Relaxed surfaces of Na2Sr3NdSi5Zn4Cu (R3m)

Miller indices refer to the conventional cell with roughly a = 4.2 Å, c = 67.8 Å. A slab's termination, or an adsorbate's site, needn't be the most stable one. Unless it was free, the lattice is the bulk crystal's, which may come from another functional.

A (0001) slab (1 Cu, 2 Na, 1 Nd, 5 Si, 3 Sr and 4 Zn atoms), relaxed in r2SCAN+rVV10 with the first 8 atoms held:
16
Lattice="4.2468 0 0 -2.1234 3.6779 0 0 0 36.3798" pbc="T T F"
Zn 2.123 1.226 13.922
Si 0 2.452 13.936
Sr 0 0 16.175
Si 2.123 1.226 18.427
Zn 0 2.452 18.43
Sr 0 0 20.678
Si 0 2.452 22.942
Zn 2.123 1.226 23.055
Na 0 0 7.727
Zn 0 2.452 9.431
Si 2.123 1.226 9.462
Sr 0 0 11.693
Nd 0 0 25.074
Si 2.123 1.226 26.884
Cu 0 2.452 26.939
Na 0 0 28.638

A (11-20) slab (5 Cu, 10 Na, 5 Nd, 25 Si, 15 Sr and 20 Zn atoms), relaxed in r2SCAN+rVV10 with the first 16 atoms held:
80
Lattice="7.3557 0 0 2.4519 22.6015 0 0 0 24.0137" pbc="T T F"
Zn 2.452 1.653 12.007
Si 4.904 1.699 12.007
Sr 7.356 3.908 12.007
Si 2.452 6.167 12.007
Zn 4.904 6.153 12.007
Sr 7.356 8.406 12.007
Zn 2.452 10.66 12.007
Si 4.904 10.658 12.007
Sr 7.356 12.909 12.007
Si 2.452 15.173 12.007
Zn 4.904 15.286 12.007
Nd 7.356 17.303 12.007
Cu 2.452 19.199 12.007
Si 4.904 19.158 12.007
Na 7.356 20.851 12.007
Na 2.452 22.592 12.007
Na 6.158 21.562 6.098
Zn 3.586 17.228 7.075
Na 2.599 22.406 7.397
Si 5.064 1.496 7.531
Sr 7.374 3.834 7.723
Si 2.242 6.149 7.658
Sr 7.355 8.442 7.7
Si 5.109 10.74 7.653
Sr 7.337 13.041 7.714
Si 2.212 15.367 7.666
Si 4.911 19.214 7.68
Nd 7.334 17.386 7.886
Zn 4.531 6.139 8.03
Zn 2.82 10.724 8.038
Cu 2.625 19.333 8.141
Zn 2.883 1.244 8.273
Na 7.225 21.497 8.936
Sr 3.764 13.139 9.716
Zn 6.014 1.511 9.824
Si 1.156 1.62 9.847
Si 6.175 6.139 9.829
Si 1.185 10.733 9.829
Sr 3.657 3.83 9.874
Zn 1.297 6.145 9.859
Sr 3.676 8.432 9.904
Zn 6.054 10.717 9.859
Si 6.183 15.293 9.862
Zn 8.603 15.335 9.905
Cu 6.084 19.104 9.923
Si 8.55 19.142 9.931
Na 3.976 21.093 9.947
Nd 3.712 17.225 10.003
Nd 3.712 17.225 14.01
Sr 3.657 3.83 14.14
Sr 3.676 8.432 14.109
Zn 8.603 15.335 14.109
Cu 6.084 19.104 14.09
Si 8.55 19.142 14.083
Na 3.976 21.093 14.067
Zn 6.014 1.511 14.19
Si 1.156 1.62 14.166
Zn 1.297 6.145 14.155
Si 6.175 6.139 14.185
Si 1.185 10.733 14.184
Zn 6.054 10.717 14.154
Si 6.183 15.293 14.151
Sr 3.764 13.139 14.298
Na 7.225 21.497 15.077
Zn 2.883 1.244 15.74
Cu 2.625 19.333 15.872
Zn 4.531 6.139 15.984
Zn 2.82 10.724 15.975
Nd 7.334 17.386 16.128
Sr 7.374 3.834 16.291
Sr 7.355 8.442 16.314
Sr 7.337 13.041 16.3
Si 2.212 15.367 16.348
Si 4.911 19.214 16.333
Si 2.242 6.149 16.356
Si 5.109 10.74 16.361
Si 5.064 1.496 16.483
Na 2.599 22.406 16.616
Zn 3.586 17.228 16.939
Na 6.158 21.562 17.916

A (01-18) slab (4 Cu, 8 Na, 4 Nd, 20 Si, 12 Sr and 16 Zn atoms), relaxed in r2SCAN+rVV10 with the first 24 atoms held:
64
Lattice="4.2468 0 0 0 24.6377 0 0 0 28.9978" pbc="T T F"
Si 0 16.436 12.277
Si 2.123 1.481 12.47
Si 0 10.742 12.479
Na 2.123 14.381 12.722
Sr 0 23.564 12.697
Nd 2.123 8.553 12.865
Si 2.123 21.022 12.931
Si 0 6.11 13.142
Zn 0 20.522 14.05
Zn 2.123 5.726 14.312
Na 2.123 11.807 14.278
Sr 2.123 17.975 14.281
Sr 0 3.057 14.49
Zn 0 15.417 14.508
Zn 2.123 0.507 14.72
Cu 0 9.804 14.745
Si 2.123 14.972 15.651
Si 0 0.017 15.843
Si 2.123 9.278 15.853
Na 0 12.917 16.096
Sr 2.123 22.1 16.071
Nd 0 7.089 16.239
Si 0 19.558 16.305
Si 2.123 4.646 16.516
Zn 0 18.174 8.014
Zn 2.123 3.269 8.234
Cu 0 12.522 8.356
Na 0 15.423 8.829
Si 2.123 17.836 8.837
Si 0 2.849 9.04
Sr 2.123 0.21 9.178
Si 2.123 12.285 9.218
Nd 0 9.847 9.513
Si 0 22.581 9.716
Si 2.123 7.778 9.925
Zn 2.123 22 10.651
Zn 0 7.153 10.938
Sr 0 19.492 10.86
Na 0 13.325 11.032
Zn 2.123 16.806 11.028
Sr 2.123 4.597 11.085
Zn 0 1.905 11.294
Cu 2.123 11.257 11.36
Zn 2.123 19.108 17.441
Sr 0 16.498 17.612
Zn 0 4.265 17.669
Na 0 10.364 17.719
Sr 2.123 1.569 17.835
Zn 2.123 13.93 17.894
Cu 2.123 8.344 18.149
Zn 0 23.674 18.08
Si 0 13.546 19.11
Si 0 7.737 19.198
Si 2.123 23.185 19.267
Nd 2.123 5.561 19.485
Sr 0 20.715 19.532
Si 2.123 18.168 19.731
Na 2.123 11.577 19.797
Si 0 3.306 19.956
Zn 0 17.565 20.593
Zn 2.123 2.589 20.823
Sr 2.123 15.106 20.904
Sr 0 0.135 21.099
Na 2.123 8.547 21.147

A (11-23) slab (5 Cu, 10 Na, 5 Nd, 25 Si, 15 Sr and 20 Zn atoms), relaxed in r2SCAN+rVV10 with the first 30 atoms held:
80
Lattice="7.3557 0 0 -1.226 22.701 0 0 0 25.9276" pbc="T T F"
Sr 3.678 12.653 11.082
Si 6.13 14.907 11.294
Zn 1.226 15.021 11.305
Nd 3.678 17.029 11.493
Si 1.226 18.875 11.667
Cu 6.13 18.916 11.671
Na 3.678 20.561 11.825
Na 6.13 22.295 11.988
Zn 2.452 1.248 12.144
Si 4.904 1.294 12.148
Sr 0 3.494 12.355
Si 2.452 5.742 12.566
Zn 4.904 5.729 12.565
Sr 0 7.971 12.775
Zn 2.452 10.217 12.986
Si 4.904 10.214 12.986
Sr 0 12.455 13.197
Si 2.452 14.709 13.408
Zn 4.904 14.822 13.419
Nd 0 16.83 13.608
Cu 2.452 18.717 13.785
Si 4.904 18.676 13.781
Na 0 20.362 13.939
Na 2.452 22.096 14.102
Zn 6.13 1.05 14.258
Si 1.226 1.095 14.262
Sr 3.678 3.295 14.469
Zn 1.226 5.53 14.679
Si 6.13 5.544 14.68
Sr 3.678 7.773 14.889
Na 0.299 0.333 7.25
Si 5.098 1.594 7.718
Sr -0.006 3.885 8.135
Na 3.71 21.276 8.121
Si 2.247 6.141 8.239
Sr -0.011 8.382 8.477
Zn 3.02 1.062 8.552
Zn 4.534 6.099 8.602
Si 5.093 10.649 8.657
Sr 0.009 12.876 8.921
Zn 2.8 10.582 9.005
Si 2.283 15.155 9.165
Zn 4.643 15.259 9.364
Nd 0.069 17.239 9.486
Si 5.018 18.945 9.506
Na 0.205 20.905 9.676
Cu 2.686 19.048 9.798
Zn 5.994 1.269 9.949
Si 1.173 1.399 10.018
Sr 3.657 3.634 10.216
Zn 1.296 5.927 10.433
Si 6.171 5.926 10.406
Sr 3.672 8.174 10.702
Si 1.17 10.418 10.82
Zn 6.062 10.426 10.85
Zn 6.049 10.046 15.119
Si 1.174 10.057 15.14
Sr 3.757 12.428 15.478
Si 6.187 14.544 15.472
Zn 1.261 14.587 15.494
Nd 3.682 16.59 15.531
Si 1.081 18.525 15.939
Cu 6.025 18.499 15.915
Zn 2.77 0.864 16.172
Na -1.1 21.918 16.361
Si 5.074 0.859 16.482
Zn 4.526 5.359 16.54
Na 3.485 20.426 16.525
Sr 0.007 3.088 16.649
Si 2.226 5.354 16.866
Zn 2.798 9.885 16.931
Sr -0.014 7.596 17.062
Si 5.084 9.836 17.311
Sr -0.043 12.095 17.461
Nd -0.122 16.313 17.648
Si 2.165 14.339 17.724
Cu 2.535 18.142 17.714
Si 4.858 18.04 18.063
Zn 3.69 15.974 18.441
Na -0.033 19.622 18.653

A (11-26) slab (5 Cu, 10 Na, 5 Nd, 25 Si, 15 Sr and 20 Zn atoms), relaxed in r2SCAN+rVV10 with the first 29 atoms held:
80
Lattice="7.3557 0 0 2.4519 22.997 0 0 0 25.7498" pbc="T T F"
Si 2.452 4.492 11.104
Zn 4.904 4.479 11.102
Nd 3.678 15.829 11.074
Cu 6.13 17.692 11.424
Si 8.582 17.652 11.416
Sr 7.356 6.692 11.518
Na 3.678 19.316 11.729
Zn 2.452 8.909 11.934
Si 4.904 8.906 11.934
Na 6.13 21.027 12.051
Sr 7.356 11.118 12.349
Si 3.678 22.706 12.366
Zn 8.582 22.661 12.358
Sr 3.678 1.88 12.774
Si 2.452 13.343 12.767
Zn 4.904 13.455 12.788
Zn 1.226 4.087 13.189
Si 6.13 4.1 13.191
Nd 7.356 15.437 13.161
Cu 2.452 17.3 13.511
Si 4.904 17.26 13.503
Sr 3.678 6.3 13.605
Na 7.356 18.924 13.816
Si 1.226 8.514 14.021
Zn 6.13 8.516 14.021
Na 2.452 20.635 14.138
Sr 3.678 10.726 14.436
Zn 4.904 22.269 14.445
Si 7.356 22.314 14.453
Na 6.364 22.14 7.439
Si 4.928 10.858 7.796
Si 1.396 0.466 7.999
Sr 7.673 12.017 8.079
Zn 2.837 9.947 8.2
Na 3.643 20.423 8.18
Sr 3.666 2.644 8.606
Zn 4.551 13.35 8.615
Si 2.362 14.406 8.665
Zn 9.113 22.857 8.745
Si 5.919 4.859 8.956
Nd 7.366 16.18 9.133
Zn 0.855 4.784 9.282
Sr 3.744 7.083 9.363
Si 5.024 18.08 9.366
Cu 2.679 17.953 9.548
Na 7.578 19.862 9.65
Zn 6.07 9.605 9.721
Si 1.191 9.325 9.823
Zn 4.765 22.901 10.179
Si 4.84 0.029 10.264
Sr 3.618 11.515 10.645
Si 6.146 13.775 10.644
Sr 7.321 2.208 10.676
Zn 8.597 13.787 10.715
Sr 7.393 1.474 14.832
Zn 8.595 12.896 14.8
Si 6.133 12.898 14.866
Nd 3.579 15.072 14.994
Si 2.526 3.733 15.34
Zn 5.011 3.721 15.297
Cu 6.041 16.797 15.614
Si 8.449 16.914 15.646
Sr 7.329 5.998 15.709
Zn 2.656 8.159 15.934
Si 4.997 8.09 16.152
Na 3.542 18.675 16.329
Zn 8.918 21.918 16.336
Na 6.298 20.274 16.376
Sr 7.325 10.333 16.583
Si 3.868 21.859 16.651
Si 2.311 12.477 16.89
Sr 3.722 1.087 17.01
Zn 4.586 13.262 17.02
Zn 0.918 3.403 17.103
Nd 7.447 14.502 17.137
Cu 2.622 16.283 17.359
Si 5.995 3.342 17.479
Si 4.89 15.782 17.636
Sr 3.882 5.58 17.723
Na 7.144 17.622 18.402

A (11-23) slab (5 Cu, 10 Na, 5 Nd, 25 Si, 15 Sr and 20 Zn atoms), relaxed in r2SCAN+rVV10 with the first 29 atoms held:
80
Lattice="7.3557 0 0 -1.226 22.701 0 0 0 25.8803" pbc="T T F"
Sr 0 3.494 11.146
Si 2.452 5.742 11.358
Zn 4.904 5.729 11.356
Sr 0 7.971 11.567
Zn 2.452 10.217 11.778
Si 4.904 10.214 11.778
Sr 0 12.455 11.988
Si 2.452 14.709 12.2
Zn 4.904 14.822 12.211
Nd 0 16.83 12.399
Cu 2.452 18.717 12.577
Si 4.904 18.676 12.573
Na 0 20.362 12.731
Na 2.452 22.096 12.894
Zn 6.13 1.05 13.049
Si 1.226 1.095 13.054
Sr 3.678 3.295 13.26
Zn 1.226 5.53 13.47
Si 6.13 5.544 13.472
Sr 3.678 7.773 13.681
Si 1.226 10.016 13.892
Zn 6.13 10.018 13.892
Sr 3.678 12.256 14.102
Si 6.13 14.51 14.314
Zn 1.226 14.623 14.325
Nd 3.678 16.631 14.513
Si 1.226 18.478 14.687
Cu 6.13 18.519 14.691
Na 3.678 20.164 14.845
Na -0.764 21.016 7.748
Sr 0.238 12.918 7.844
Si 2.36 15.128 7.989
Zn 4.632 15.949 8.057
Si 4.904 18.549 8.234
Nd 0.147 17.216 8.289
Na 2.442 22.378 8.345
Si 1.358 1.383 8.644
Cu 2.663 18.998 8.661
Sr 3.691 3.647 8.95
Zn 6.451 1.267 9.065
Si 5.915 5.962 9.181
Sr 3.669 8.187 9.395
Zn 0.869 5.901 9.482
Si 1.366 10.493 9.587
Sr 3.709 12.755 9.776
Zn 6.385 10.424 9.874
Si 6.15 14.918 10.011
Zn 1.26 14.929 10.116
Cu 6.081 18.833 10.429
Nd 3.596 17.001 10.533
Si 1.133 18.974 10.458
Na 3.724 20.618 10.608
Si 4.868 1.186 10.838
Na -0.944 22.071 10.761
Zn 2.403 1.233 10.885
Zn 2.351 0.763 15.22
Si 4.849 0.845 15.172
Sr -0.092 7.548 15.454
Sr 0.067 3.184 15.555
Zn 4.93 5.326 15.613
Si 2.471 5.379 15.637
Na -0.282 20.881 15.7
Si 4.846 9.854 16.012
Zn 2.381 9.577 16.135
Sr 0.115 12.093 16.291
Zn 4.639 14.469 16.27
Si 2.28 14.42 16.459
Nd 0.045 16.543 16.542
Cu 2.677 18.38 16.553
Zn 6.57 0.377 16.72
Si 4.993 18.28 16.825
Si 1.405 0.524 17.485
Sr 3.686 2.907 17.511
Na 2.597 21.535 17.452
Si 6.005 5.06 17.73
Zn 0.852 6.038 17.698
Zn 6.476 9.41 17.697
Sr 3.934 7.358 18.039
Si 1.24 8.635 18.182
Na 6.239 20.469 18.591

A (11-26) slab (5 Cu, 10 Na, 5 Nd, 25 Si, 15 Sr and 20 Zn atoms), relaxed in r2SCAN+rVV10 with the first 31 atoms held:
80
Lattice="7.3557 0 0 2.4519 22.997 0 0 0 25.8379" pbc="T T F"
Zn 1.226 5.655 10.985
Si 6.13 5.668 10.987
Si 4.904 18.828 11.299
Cu 2.452 18.868 11.307
Sr 3.678 7.869 11.401
Na 7.356 20.492 11.612
Si 1.226 10.083 11.817
Zn 6.13 10.085 11.817
Na 2.452 22.204 11.934
Zn 2.452 0.84 12.241
Si 4.904 0.885 12.249
Sr 3.678 12.294 12.232
Sr 7.356 3.057 12.657
Si 6.13 14.519 12.65
Zn 8.582 14.631 12.671
Nd 3.678 16.613 13.044
Si 2.452 5.276 13.074
Zn 4.904 5.263 13.072
Si 8.582 18.436 13.386
Cu 6.13 18.476 13.394
Sr 7.356 7.477 13.488
Na 3.678 20.1 13.699
Zn 2.452 9.693 13.904
Si 4.904 9.691 13.904
Na 6.13 21.812 14.021
Zn 6.13 0.448 14.328
Si 1.226 0.493 14.336
Sr 7.356 11.902 14.319
Sr 3.678 2.665 14.744
Si 2.452 14.127 14.737
Zn 4.904 14.239 14.758
Na 0.246 0.403 7.29
Si 5.071 1.641 7.877
Na 7.29 21.593 8.037
Zn 7.39 17.237 8.148
Sr 3.882 13.136 8.184
Si 5.959 15.369 8.393
Sr 7.327 3.861 8.495
Zn 2.977 1.04 8.613
Si 2.235 6.092 8.839
Nd 3.683 17.327 9.012
Zn 4.537 5.977 9.149
Si 8.626 19.109 9.087
Sr 7.351 8.311 9.254
Cu 6.316 19.117 9.487
Na 3.898 21.02 9.491
Si 5.039 10.592 9.671
Zn 2.689 10.485 9.922
Zn 5.98 1.083 10.06
Si 1.155 1.182 10.13
Sr 7.399 12.814 10.053
Sr 3.633 3.401 10.557
Si 2.522 14.94 10.558
Zn 4.965 15.023 10.618
Nd 7.433 16.879 11.08
Nd 7.266 16.274 14.908
Zn 1.25 4.852 15.177
Si 6.146 4.898 15.196
Sr 3.585 7.086 15.228
Cu 2.366 18.015 15.499
Si 4.769 18.116 15.533
Si 1.177 9.31 15.996
Zn 6.059 9.043 16.104
Zn 2.782 0.122 16.222
Na 7.23 19.873 16.219
Na 2.634 21.472 16.258
Si 5.092 0 16.512
Sr 3.742 11.578 16.45
Si 6.027 13.768 16.791
Sr 7.295 2.334 16.889
Zn 8.329 14.437 16.853
Nd 3.765 15.733 17.06
Si 2.355 4.344 17.232
Zn 4.556 5.317 17.272
Cu 6.296 17.495 17.258
Si 8.573 17.006 17.518
Zn 2.821 8.738 17.635
Sr 7.645 6.644 17.778
Si 4.925 7.861 18.032
Na 3.461 18.859 18.314

A (10-17) slab (6 Cu, 12 Na, 6 Nd, 30 Si, 18 Sr and 24 Zn atoms), relaxed in r2SCAN+rVV10 with the first 40 atoms held:
96
Lattice="8.4937 0 0 -2.1234 24.1759 0 0 0 25.8351" pbc="T T F"
Zn 2.123 2.706 11.002
Zn 6.37 2.706 11.002
Zn 0 12.55 11.198
Zn 4.247 12.55 11.198
Sr 0 5.247 11.349
Sr 4.247 5.247 11.349
Zn 2.123 22.24 11.453
Zn 6.37 22.24 11.453
Nd 2.123 14.871 11.629
Nd 6.37 14.871 11.629
Zn 2.123 7.79 11.694
Zn 6.37 7.79 11.694
Cu 0 17.078 12.102
Cu 4.247 17.078 12.102
Si 0 22.718 12.583
Si 4.247 22.718 12.583
Si 0 8.223 12.841
Si 4.247 8.223 12.841
Sr 0 1.043 12.945
Sr 4.247 1.043 12.945
Sr 2.123 10.762 13.188
Sr 6.37 10.762 13.188
Si 2.123 3.589 13.289
Si 6.37 3.589 13.289
Si 2.123 17.475 13.262
Si 6.37 17.475 13.262
Si 0 13.314 13.531
Si 4.247 13.314 13.531
Na 0 19.493 13.808
Na 4.247 19.493 13.808
Na 2.123 21.556 14.335
Na 6.37 21.556 14.335
Zn 0 4.012 14.44
Zn 4.247 4.012 14.44
Zn 2.123 13.856 14.637
Zn 6.37 13.856 14.637
Sr 2.123 6.553 14.787
Sr 6.37 6.553 14.787
Zn 0 23.545 14.892
Zn 4.247 23.545 14.892
Zn 2.116 11.894 7.478
Sr 6.371 3.949 8.044
Sr 2.122 3.95 8.044
Zn -0.001 21.072 8.258
Zn 4.247 21.07 8.263
Zn 0 6.447 8.409
Zn 4.247 6.452 8.416
Na 2.123 18.563 8.387
Na 6.37 18.555 8.408
Nd -0.024 13.781 8.452
Nd 4.265 13.772 8.453
Cu 2.123 15.928 9.015
Cu 6.368 15.911 8.992
Si 2.123 21.478 9.056
Si 6.37 21.476 9.058
Si 2.122 7.007 9.322
Si 6.372 6.993 9.328
Sr 0 24.03 9.468
Sr 4.247 24.03 9.468
Sr -0.011 9.527 9.692
Sr 4.257 9.53 9.687
Si 0 2.317 9.767
Si 4.247 2.319 9.766
Si -0.001 16.392 9.785
Si 4.246 16.38 9.791
Si 6.368 12.139 9.93
Si 2.125 12.119 10.034
Na 0.003 19.8 10.881
Na 4.243 19.788 10.888
Nd -0.003 16.155 14.997
Zn 0 9.105 15.165
Zn 4.247 9.12 15.17
Nd 4.247 16.074 15.187
Cu 2.124 18.483 15.499
Cu 6.368 18.486 15.497
Si 2.123 23.994 16.047
Si 6.371 23.994 16.047
Si 2.132 9.631 16.144
Si 6.362 9.636 16.143
Si 4.246 18.824 16.438
Sr 2.123 2.131 16.52
Sr 6.37 2.13 16.52
Si -0.002 18.807 16.461
Sr 0.002 11.908 16.706
Si 0 4.749 16.77
Si 4.247 4.747 16.77
Sr 4.246 12.01 16.802
Si 2.185 14.492 16.954
Si 6.312 14.486 16.957
Na 0.001 21.828 17.245
Na 4.247 21.831 17.235
Zn 2.124 5.17 17.579
Zn 6.37 5.169 17.579
Zn 0.001 14.863 17.685
Na 2.158 17.275 18.064
Na 6.335 17.271 18.062

A (10-14) slab (6 Cu, 12 Na, 6 Nd, 30 Si, 18 Sr and 24 Zn atoms), relaxed in r2SCAN+rVV10 with the first 40 atoms held:
96
Lattice="8.4937 0 0 0 23.1274 0 0 0 26.3793" pbc="T T F"
Si 2.123 6.286 11.319
Si 6.37 6.286 11.319
Nd 2.123 17.689 11.354
Nd 6.37 17.689 11.354
Na 0 23.119 11.431
Na 4.247 23.119 11.431
Si 0 10.936 11.565
Si 4.247 10.936 11.565
Cu 0 19.802 12.15
Cu 4.247 19.802 12.15
Zn 2.123 1.875 12.277
Zn 6.37 1.875 12.277
Sr 2.123 13.395 12.286
Sr 6.37 13.395 12.286
Zn 0 6.533 12.52
Zn 4.247 6.533 12.52
Si 0 15.867 13.004
Si 4.247 15.867 13.004
Sr 2.123 8.994 13.241
Sr 6.37 8.994 13.241
Si 2.123 20.022 13.357
Si 6.37 20.022 13.357
Si 0 2.18 13.465
Si 4.247 2.18 13.465
Zn 0 11.458 13.961
Zn 4.247 11.458 13.961
Sr 2.123 4.599 14.194
Sr 6.37 4.599 14.194
Zn 2.123 16.238 14.178
Zn 6.37 16.238 14.178
Na 0 21.936 14.196
Na 4.247 21.936 14.196
Si 0 7.066 14.914
Si 4.247 7.066 14.914
Nd 0 18.469 14.948
Nd 4.247 18.469 14.948
Na 2.123 0.771 15.025
Na 6.37 0.771 15.025
Si 2.123 11.716 15.159
Si 6.37 11.716 15.159
Sr 0.278 9.129 7.406
Na 4.255 21.206 7.654
Si 3.125 10.131 7.894
Si 5.759 10.038 8.101
Nd 0.008 16.85 8.093
Sr 4.292 12.893 8.675
Sr 8.49 12.707 8.803
Cu 6.367 19.046 8.826
Cu 2.134 19.05 8.829
Zn 4.245 1.115 8.869
Zn 8.493 1.145 8.911
Si 2.041 15.136 9.391
Si 6.459 15.146 9.399
Sr 4.072 7.788 9.54
Si 0.002 19.238 9.734
Si 4.251 19.208 9.741
Si 2.131 1.412 9.757
Si 6.359 1.404 9.756
Zn 7.05 8.168 9.807
Zn 2.21 10.56 10.21
Zn 0.906 8.146 10.299
Zn 6.335 10.665 10.378
Zn 4.244 15.591 10.432
Na 2.091 21.3 10.379
Na 6.406 21.3 10.376
Sr 8.488 3.999 10.489
Sr 4.248 3.861 10.626
Zn 0.006 15.356 10.71
Cu 2.136 20.543 15.703
Cu 6.401 20.729 15.669
Zn 8.482 2.625 15.89
Sr 8.483 14.113 15.947
Sr 4.198 14.275 15.93
Zn 4.248 2.579 15.97
Zn 2.166 7.339 16.092
Zn 7.583 9.876 16.201
Zn 6.273 7.465 16.263
Si 6.256 16.594 16.628
Si 2.139 16.704 16.617
Zn 1.45 9.83 16.678
Si 4.318 20.729 16.95
Sr 4.415 10.297 16.969
Si 8.481 20.731 17.02
Si 2.087 2.908 17.108
Si 6.393 2.93 17.115
Zn 6.372 18.974 17.275
Zn 8.419 16.948 17.459
Sr 8.492 5.339 17.653
Sr 4.202 5.129 17.898
Na 2.459 22.909 17.903
Na 6.278 22.695 17.962
Nd 2.2 19.181 18.2
Si 2.729 8.022 18.356
Si 5.367 7.933 18.567
Na 8.488 2 18.914
Sr 8.211 8.915 19.097

A (1 0 -1 22) slab (5 Cu, 10 Na, 5 Nd, 25 Si, 15 Sr and 20 Zn atoms), relaxed in r2SCAN+rVV10 with the first 37 atoms held:
80
Lattice="4.2468 0 0 0 35.189 0 0 0 29.7204" pbc="T T F"
Na 2.123 16.812 12.245
Cu 0 11.813 12.485
Si 2.123 19.788 12.511
Si 0 34 12.731
Na 0 14.754 12.793
Sr 0 30.674 12.883
Si 0 27.356 13.024
Nd 2.123 9.656 13.15
Si 2.123 6.408 13.208
Si 2.123 12.727 13.303
Zn 2.123 28.287 13.822
Zn 0 7.421 13.908
Sr 2.123 24.966 13.968
Zn 2.123 21.638 14.122
Sr 0 4.015 14.156
Zn 0 0.691 14.304
Na 0 19.631 14.608
Cu 2.123 14.632 14.847
Si 0 22.607 14.874
Si 2.123 1.63 15.093
Na 2.123 17.573 15.155
Sr 2.123 33.493 15.245
Si 2.123 30.175 15.386
Nd 0 12.475 15.512
Si 0 9.227 15.57
Si 0 15.546 15.666
Zn 0 31.106 16.184
Zn 2.123 10.24 16.271
Sr 0 27.785 16.33
Sr 2.123 6.834 16.518
Zn 0 24.457 16.484
Zn 2.123 3.51 16.666
Na 2.123 22.45 16.97
Cu 0 17.451 17.209
Si 2.123 25.426 17.236
Si 0 4.449 17.456
Sr 0 1.122 17.607
Cu 0 6.379 8
Na 0 9.218 8
Si 2.123 0.851 8.622
Nd 2.123 4.014 8.641
Si 2.123 7.015 8.608
Zn 0 1.77 9.226
Sr 0 33.716 9.224
Zn 0 30.398 9.759
Cu 2.123 9.007 10.098
Si 2.123 31.224 10.247
Na 2.123 12.028 10.394
Sr 2.123 27.772 10.576
Si 0 3.684 10.831
Si 2.123 24.506 10.817
Nd 0 6.893 10.852
Si 0 9.928 10.941
Zn 0 25.441 11.422
Sr 0 22.221 11.453
Zn 2.123 4.68 11.558
Sr 2.123 1.215 11.804
Zn 2.123 33.11 11.886
Zn 0 18.905 11.969
Si 0 33.043 17.742
Nd 2.123 15.275 17.808
Si 2.123 18.283 17.835
Si 2.123 12.058 17.927
Zn 0 13.059 18.454
Zn 2.123 33.881 18.632
Sr 2.123 30.603 18.672
Zn 2.123 27.251 18.888
Zn 0 6.425 19.021
Sr 0 9.679 19.023
Na 0 19.619 19.202
Na 0 25.184 19.388
Si 2.123 7.384 19.625
Si 0 28.205 19.637
Sr 2.123 4.099 19.895
Si 2.123 0.683 20.203
Zn 0 1.509 20.71
Zn 0 30.2 21.184
Sr 0 33.427 21.252
Si 2.123 31.189 21.743
Na 2.123 28.197 21.81

A (01-15) slab (3 Cu, 6 Na, 3 Nd, 15 Si, 9 Sr and 12 Zn atoms), relaxed in r2SCAN+rVV10 with the first 19 atoms held:
48
Lattice="4.2468 0 0 2.1234 23.418 0 0 0 26.1723" pbc="T T F"
Si 2.123 14.96 11.167
Zn 4.247 1.446 11.313
Zn 2.123 6.117 11.31
Nd 4.247 12.849 11.865
Sr 4.247 22.377 11.909
Si 4.247 5.794 12.492
Si 2.123 10.472 12.491
Zn 2.123 19.879 12.501
Na 4.247 16.273 12.794
Sr 2.123 3.299 13.086
Cu 2.123 14.358 13.545
Si 4.247 0.817 13.683
Zn 4.247 10.261 13.704
Si 4.247 19.602 13.697
Sr 2.123 7.645 14.265
Na 2.123 17.633 14.433
Si 4.247 13.997 14.717
Zn 2.123 0.483 14.863
Zn 4.247 5.154 14.859
Zn 4.247 6.974 8.054
Nd 2.123 13.694 8.525
Sr 2.123 23.346 8.484
Na 2.123 17.357 8.786
Si 2.123 6.676 8.912
Si 4.247 11.741 9.027
Zn 4.247 20.848 9.047
Sr 4.247 4.147 9.512
Si 2.123 20.456 10.012
Si 2.123 1.717 10.054
Cu 4.247 15.287 10.123
Zn 2.123 11.215 10.162
Sr 4.247 8.716 10.676
Na 4.247 18.462 10.885
Nd 2.123 11.881 15.406
Sr 2.123 21.224 15.577
Si 4.247 9.55 16.045
Si 2.123 4.872 16.103
Na 2.123 15.636 16.231
Zn 4.247 18.679 16.176
Sr 4.247 2.46 16.661
Zn 2.123 9.122 17.06
Cu 4.247 13.584 17.096
Si 2.123 18.401 17.293
Si 4.247 23.37 17.257
Sr 4.247 6.693 17.676
Si 2.123 13.521 17.925
Zn 2.123 23.054 18.115
Na 4.247 16.508 18.609
